Relaxed structures: R-3m Ba3P2O8(0001) on R-3c LaAlO3(0001)

2 cells of Ba3P2O8(0001) on 2 of LaAlO3(0001), with [1-210] along [2-1-10]; the film is strained by −4.0% and −4.0% in the plane and +3.5% along its normal. The learned potential PET-MAD placed the film on the substrate, for up to three pairs of terminations. DFT then relaxed up to 6 Å on each side of the interface, with the rest of the substrate held and the rest of the film rigid, and the same atoms of each slab alone.

The interface (18 Al, 18 Ba, 18 La, 102 O and 12 P atoms), relaxed in r2SCAN+rVV10:
168
Lattice="-2.6748 4.6329 0 -8.0244 -4.6329 0 0 0 56" pbc="T T F"
O -5.95 2.6 7.004
La -5.327 -2.929 7.265
O -6.594 -0.942 7.428
O -9.304 -0.268 7.567
Al -8.057 -1.295 8.445
Al -5.385 3.041 8.542
O -2.523 -0.035 9.341
O -6.782 -2.535 9.403
O -9.333 -2.216 9.428
La -10.658 -0.005 9.422
O -4.114 2.171 9.398
O -4.148 -2.184 9.465
La -5.385 -0.006 9.508
O -7.773 -0.012 9.677
Al -2.652 1.532 10.396
Al -5.378 -3.07 10.588
La -8.071 -1.582 11.638
O -5.556 -1.486 11.59
O -3.944 0.643 11.58
O -1.303 0.866 11.62
O -2.798 3.088 11.581
La -2.634 -1.514 11.68
O -9.307 0.681 11.665
O -6.605 1.007 11.693
Al -5.362 0.017 12.711
Al 0 0.002 12.702
O -7.874 -3.089 13.8
La -5.35 -3.089 13.8
O -9.437 -0.902 13.8
O -4.087 -0.902 13.8
O -6.762 -0.642 13.8
O -1.413 -0.642 13.8
O -5.199 1.544 13.8
La -2.675 1.544 13.8
Al -8.024 -1.544 14.889
Al -2.675 -1.544 14.889
O -6.612 -2.186 15.978
O -8.175 0 15.978
La -5.35 0 15.978
O -2.825 0 15.978
La 0 0 15.978
O -6.612 2.186 15.978
O -1.262 2.186 15.978
O -3.937 2.447 15.978
Al -5.35 -3.089 17.067
Al -2.675 1.544 17.067
O -6.762 -3.73 18.155
La -8.024 -1.544 18.155
O -5.199 -1.544 18.155
La -2.675 -1.544 18.155
O -6.762 0.642 18.155
O -1.413 0.642 18.155
O -4.087 0.902 18.155
O -2.524 3.089 18.155
Al -5.35 0 19.244
Al 0 0 19.244
O -8.175 -3.089 20.333
La -5.35 -3.089 20.333
O -6.612 -0.902 20.333
O -9.287 -0.642 20.333
O -3.937 -0.642 20.333
O -5.5 1.544 20.333
La -2.675 1.544 20.333
O -3.937 3.73 20.333
Al -8.021 -1.546 21.446
Al -5.331 3.082 21.419
La -7.989 -4.613 22.503
O -6.726 -2.435 22.53
O -9.422 -2.189 22.504
La -5.377 -0.016 22.452
O -2.454 -0.027 22.49
O -4.084 2.124 22.45
O -4.073 -2.16 22.586
O -7.872 0.003 22.574
Al -2.646 1.511 23.578
Al -5.368 -3.088 23.753
O -3.918 0.545 24.518
O -2.938 3.051 24.542
La -2.623 -1.498 24.608
La -8.088 -1.611 24.74
O -9.36 0.624 24.74
O -1.214 0.896 24.655
O -5.579 -1.524 24.816
O -6.574 0.973 24.773
Al -5.285 0.057 25.516
Al -2.622 4.371 25.702
O -9.424 -1.286 26.684
O -1.239 -0.36 26.931
O -4.67 0.454 27.05
La -2.598 1.41 27.536
Ba -10.406 -0.151 29.216
Ba -5.369 -0.285 29.355
O -3.949 2.202 29.625
O -9.162 -2.509 29.743
O -2.559 -0.271 29.656
O -6.455 2.172 29.779
O -6.687 -2.51 29.908
O -7.924 -0.358 29.965
P -5.195 2.918 30.224
P -7.95 -1.816 30.436
O -5.11 2.938 31.763
Ba -2.582 1.319 31.912
O -8.033 -1.9 31.96
O -10.543 -0.238 31.986
Ba -7.866 1.356 31.964
O -5.251 -0.234 32.059
P -2.547 4.405 33.516
P -5.227 -0.22 33.591
O -5.219 -1.659 34.14
O -9.328 0.496 34.086
O -6.471 0.507 34.137
O -3.972 0.505 34.11
O -1.13 0.492 34.056
O -2.558 2.965 34.079
Ba -7.9 -1.766 34.674
Ba -5.225 2.867 34.674
Ba -7.897 1.322 36.446
Ba -2.548 1.322 36.446
O -7.899 -3.411 37.026
O -9.329 -0.945 37.021
O -6.468 -0.945 37.021
O -3.98 -0.945 37.021
O -5.224 1.222 37.026
O -3.793 3.688 37.021
P -5.224 -0.221 37.575
P -2.549 4.412 37.575
O -5.223 -0.224 39.106
O -2.549 4.409 39.106
Ba -7.899 -1.764 39.166
O -7.899 1.318 39.226
O -2.549 1.318 39.226
Ba -5.224 2.869 39.166
P -7.899 1.32 40.757
P -2.549 1.32 40.757
O -6.468 -2.588 41.308
O -7.897 -0.121 41.31
O -2.548 -0.121 41.31
O -6.656 2.047 41.308
O -3.793 2.045 41.308
O -1.307 2.047 41.308
Ba -5.225 -0.221 41.889
Ba -2.55 4.412 41.889
Ba -7.897 -1.767 43.66
Ba -5.223 2.866 43.66
O -5.224 -1.867 44.241
O -9.143 0.599 44.236
O -6.655 0.599 44.236
O -3.793 0.599 44.236
O -1.305 0.599 44.236
O -2.549 2.766 44.241
P -7.899 1.323 44.786
P -2.549 1.323 44.786
O -7.897 1.32 46.322
O -2.548 1.32 46.322
O -7.893 -1.769 46.394
Ba -5.226 -0.217 46.386
O -5.218 2.864 46.394
Ba -2.551 4.416 46.386
P -7.898 -1.765 47.933
P -5.223 2.868 47.933
O -7.899 -3.199 48.495
O -9.142 -1.045 48.487
O -6.656 -1.046 48.493
O -3.792 -1.045 48.487
O -5.224 1.434 48.495
O -3.981 3.587 48.493
Ba -7.899 1.323 48.999
Ba -2.55 1.323 48.999

The strained slab of R-3m Ba3P2O8(0001) alone (18 Ba, 48 O and 12 P atoms), relaxed in r2SCAN+rVV10:
78
Lattice="-2.6748 4.6329 0 -8.0244 -4.6329 0 0 0 33.6" pbc="T T F"
Ba -5.226 -0.225 6.99
Ba -2.551 4.408 6.99
O -9.145 -2.487 7.462
O -6.657 -2.487 7.46
O -7.901 -0.332 7.462
O -2.551 -0.332 7.463
O -6.47 2.146 7.462
O -3.982 2.146 7.46
P -7.9 -1.769 8.019
P -5.226 2.864 8.02
O -7.899 -1.77 9.558
O -5.224 -0.225 9.642
Ba -7.902 1.32 9.578
Ba -2.552 1.32 9.578
O -5.224 2.863 9.559
O -2.55 4.408 9.642
P -5.225 -0.225 11.181
P -2.551 4.408 11.181
O -5.226 -1.667 11.726
O -9.327 0.496 11.727
O -6.474 0.496 11.726
O -3.977 0.496 11.727
O -1.124 0.496 11.726
O -2.551 2.966 11.727
Ba -7.901 -1.769 12.305
Ba -5.226 2.864 12.305
Ba -7.898 1.318 14.077
Ba -2.548 1.318 14.077
O -7.899 -3.414 14.657
O -9.33 -0.949 14.652
O -6.469 -0.948 14.652
O -3.98 -0.949 14.652
O -5.224 1.218 14.657
O -3.794 3.685 14.652
P -5.224 -0.225 15.205
P -2.549 4.408 15.205
O -5.224 -0.227 16.737
O -2.549 4.406 16.737
Ba -7.899 -1.767 16.797
Ba -5.224 2.866 16.797
O -7.899 1.315 16.857
O -2.55 1.315 16.857
P -7.899 1.317 18.388
P -2.55 1.317 18.388
O -6.469 -2.592 18.939
O -7.898 -0.124 18.941
O -2.548 -0.124 18.941
O -6.657 2.043 18.939
O -3.794 2.041 18.939
O -1.307 2.043 18.939
Ba -5.226 -0.225 19.519
Ba -2.551 4.408 19.519
Ba -7.898 -1.77 21.291
Ba -5.223 2.863 21.291
O -5.224 -1.87 21.872
O -9.143 0.596 21.867
O -6.655 0.596 21.867
O -3.794 0.596 21.867
O -1.306 0.596 21.867
O -2.549 2.763 21.872
P -7.899 1.319 22.416
P -2.549 1.319 22.416
O -7.894 -1.772 24.025
Ba -5.226 -0.22 24.016
O -7.898 1.317 23.953
O -2.548 1.317 23.953
O -5.219 2.86 24.025
Ba -2.551 4.413 24.016
P -7.898 -1.768 25.564
P -5.223 2.865 25.564
O -7.899 -3.203 26.125
O -9.142 -1.049 26.118
O -6.657 -1.049 26.124
O -3.792 -1.049 26.118
O -5.224 1.43 26.125
O -3.982 3.583 26.124
Ba -7.9 1.32 26.63
Ba -2.55 1.32 26.63
